Relaxed structures: SrPt2Hg3

Shear strain was applied to SrPt2Hg3 between [0001] and [11-20]. The strain is the decrease of the right angle between them, in hundredths of a radian. Indices refer to the conventional cell of the ordered crystal (P6/mmm). Only the atoms relaxed in the strained cells.

SrPt2Hg3 (P6/mmm), relaxed in BLYP (VASP):
{"group": "P6/mmm", "cell": {"a": 6.279, "c": 4.484}, "sites": [["Hg", "3g", 0, 0.5, 0.5], ["Pt", "2c", "1/3", "2/3", 0], ["Sr", "1a", 0, 0, 0]]}

SrPt2Hg3 (P6/mmm), relaxed in MS-B86bl (VASP):
{"group": "P6/mmm", "cell": {"a": 6.018, "c": 4.334}, "sites": [["Hg", "3g", 0, 0.5, 0.5], ["Pt", "2c", "1/3", "2/3", 0], ["Sr", "1a", 0, 0, 0]]}

SrPt2Hg3 (P6/mmm), +1.12% shear strain between [0001] and [11-20], relaxed in PBEsol (our DFT code):
{"group": "C2/m", "cell": {"a": 5.916, "b": 10.246, "c": 4.357, "beta": 90.64}, "sites": [["Hg", "2d", 0, 0.5, 0.5], ["Hg", "4f", 0.25, 0.25, 0.5], ["Pt", "4g", 0, 0.3334, 0], ["Sr", "2a", 0, 0, 0]]}

SrPt2Hg3 (P6/mmm), +1.12% shear strain between [0001] and [11-20], relaxed in BLYP (VASP):
{"group": "C2/m", "cell": {"a": 6.278, "b": 10.874, "c": 4.485, "beta": 90.64}, "sites": [["Hg", "2d", 0, 0.5, 0.5], ["Hg", "4f", 0.25, 0.25, 0.5], ["Pt", "4g", 0, 0.3334, 0], ["Sr", "2a", 0, 0, 0]]}

SrPt2Hg3 (P6/mmm), +1.12% shear strain between [0001] and [11-20], relaxed in r2SCAN (our DFT code):
{"group": "C2/m", "cell": {"a": 5.999, "b": 10.39, "c": 4.366, "beta": 90.64}, "sites": [["Hg", "2d", 0, 0.5, 0.5], ["Hg", "4f", 0.25, 0.25, 0.5], ["Pt", "4g", 0, 0.3334, 0], ["Sr", "2a", 0, 0, 0]]}

SrPt2Hg3 (P6/mmm), +1.12% shear strain between [0001] and [11-20], relaxed in MS-B86bl (VASP):
{"group": "C2/m", "cell": {"a": 6.018, "b": 10.423, "c": 4.334, "beta": 90.64}, "sites": [["Hg", "2d", 0, 0.5, 0.5], ["Hg", "4f", 0.25, 0.25, 0.5], ["Pt", "4g", 0, 0.3334, 0], ["Sr", "2a", 0, 0, 0]]}

SrPt2Hg3 (P6/mmm), +1.12% shear strain between [0001] and [11-20], relaxed in HSE06 (our DFT code):
{"group": "C2/m", "cell": {"a": 5.963, "b": 10.329, "c": 4.416, "beta": 90.64}, "sites": [["Hg", "2d", 0, 0.5, 0.5], ["Hg", "4f", 0.25, 0.25, 0.5], ["Pt", "4g", 0, 0.3334, 0], ["Sr", "2a", 0, 0, 0]]}

SrPt2Hg3 (P6/mmm), +2.25% shear strain between [0001] and [11-20], relaxed in PBEsol (our DFT code):
{"group": "C2/m", "cell": {"a": 5.916, "b": 10.246, "c": 4.358, "beta": 91.29}, "sites": [["Hg", "2d", 0, 0.5, 0.5], ["Hg", "4f", 0.25, 0.25, 0.5], ["Pt", "4g", 0, 0.3337, 0], ["Sr", "2a", 0, 0, 0]]}

SrPt2Hg3 (P6/mmm), +2.25% shear strain between [0001] and [11-20], relaxed in BLYP (VASP):
{"group": "C2/m", "cell": {"a": 6.278, "b": 10.874, "c": 4.486, "beta": 91.29}, "sites": [["Hg", "2d", 0, 0.5, 0.5], ["Hg", "4f", 0.25, 0.25, 0.5], ["Pt", "4g", 0, 0.3338, 0], ["Sr", "2a", 0, 0, 0]]}

SrPt2Hg3 (P6/mmm), +2.25% shear strain between [0001] and [11-20], relaxed in r2SCAN (our DFT code):
{"group": "C2/m", "cell": {"a": 5.999, "b": 10.39, "c": 4.366, "beta": 91.29}, "sites": [["Hg", "2d", 0, 0.5, 0.5], ["Hg", "4f", 0.25, 0.25, 0.5], ["Pt", "4g", 0, 0.3337, 0], ["Sr", "2a", 0, 0, 0]]}

SrPt2Hg3 (P6/mmm), +2.25% shear strain between [0001] and [11-20], relaxed in MS-B86bl (VASP):
{"group": "C2/m", "cell": {"a": 6.018, "b": 10.423, "c": 4.335, "beta": 91.29}, "sites": [["Hg", "2d", 0, 0.5, 0.5], ["Hg", "4f", 0.25, 0.25, 0.5], ["Pt", "4g", 0, 0.3337, 0], ["Sr", "2a", 0, 0, 0]]}

SrPt2Hg3 (P6/mmm), +2.25% shear strain between [0001] and [11-20], relaxed in HSE06 (our DFT code):
{"group": "C2/m", "cell": {"a": 5.964, "b": 10.329, "c": 4.416, "beta": 91.29}, "sites": [["Hg", "2d", 0, 0.5, 0.5], ["Hg", "4f", 0.25, 0.25, 0.5], ["Pt", "4g", 0, 0.3337, 0], ["Sr", "2a", 0, 0, 0]]}

SrPt2Hg3 (P6/mmm), +3.38% shear strain between [0001] and [11-20], relaxed in PBEsol (our DFT code):
{"group": "C2/m", "cell": {"a": 5.916, "b": 10.246, "c": 4.358, "beta": 91.94}, "sites": [["Hg", "2d", 0, 0.5, 0.5], ["Hg", "4f", 0.25, 0.25, 0.5], ["Pt", "4g", 0, 0.3341, 0], ["Sr", "2a", 0, 0, 0]]}

SrPt2Hg3 (P6/mmm), +3.38% shear strain between [0001] and [11-20], relaxed in BLYP (VASP):
{"group": "C2/m", "cell": {"a": 6.279, "b": 10.874, "c": 4.486, "beta": 91.94}, "sites": [["Hg", "2d", 0, 0.5, 0.5], ["Hg", "4f", 0.25, 0.25, 0.5], ["Pt", "4g", 0, 0.3342, 0], ["Sr", "2a", 0, 0, 0]]}

SrPt2Hg3 (P6/mmm), +3.38% shear strain between [0001] and [11-20], relaxed in r2SCAN (our DFT code):
{"group": "C2/m", "cell": {"a": 5.999, "b": 10.39, "c": 4.366, "beta": 91.94}, "sites": [["Hg", "2d", 0, 0.5, 0.5], ["Hg", "4f", 0.25, 0.25, 0.5], ["Pt", "4g", 0, 0.3341, 0], ["Sr", "2a", 0, 0, 0]]}

SrPt2Hg3 (P6/mmm), +3.38% shear strain between [0001] and [11-20], relaxed in MS-B86bl (VASP):
{"group": "C2/m", "cell": {"a": 6.018, "b": 10.423, "c": 4.335, "beta": 91.94}, "sites": [["Hg", "2d", 0, 0.5, 0.5], ["Hg", "4f", 0.25, 0.25, 0.5], ["Pt", "4g", 0, 0.3341, 0], ["Sr", "2a", 0, 0, 0]]}

SrPt2Hg3 (P6/mmm), +3.38% shear strain between [0001] and [11-20], relaxed in HSE06 (our DFT code):
{"group": "C2/m", "cell": {"a": 5.964, "b": 10.329, "c": 4.417, "beta": 91.94}, "sites": [["Hg", "2d", 0, 0.5, 0.5], ["Hg", "4f", 0.25, 0.25, 0.5], ["Pt", "4g", 0, 0.3341, 0], ["Sr", "2a", 0, 0, 0]]}
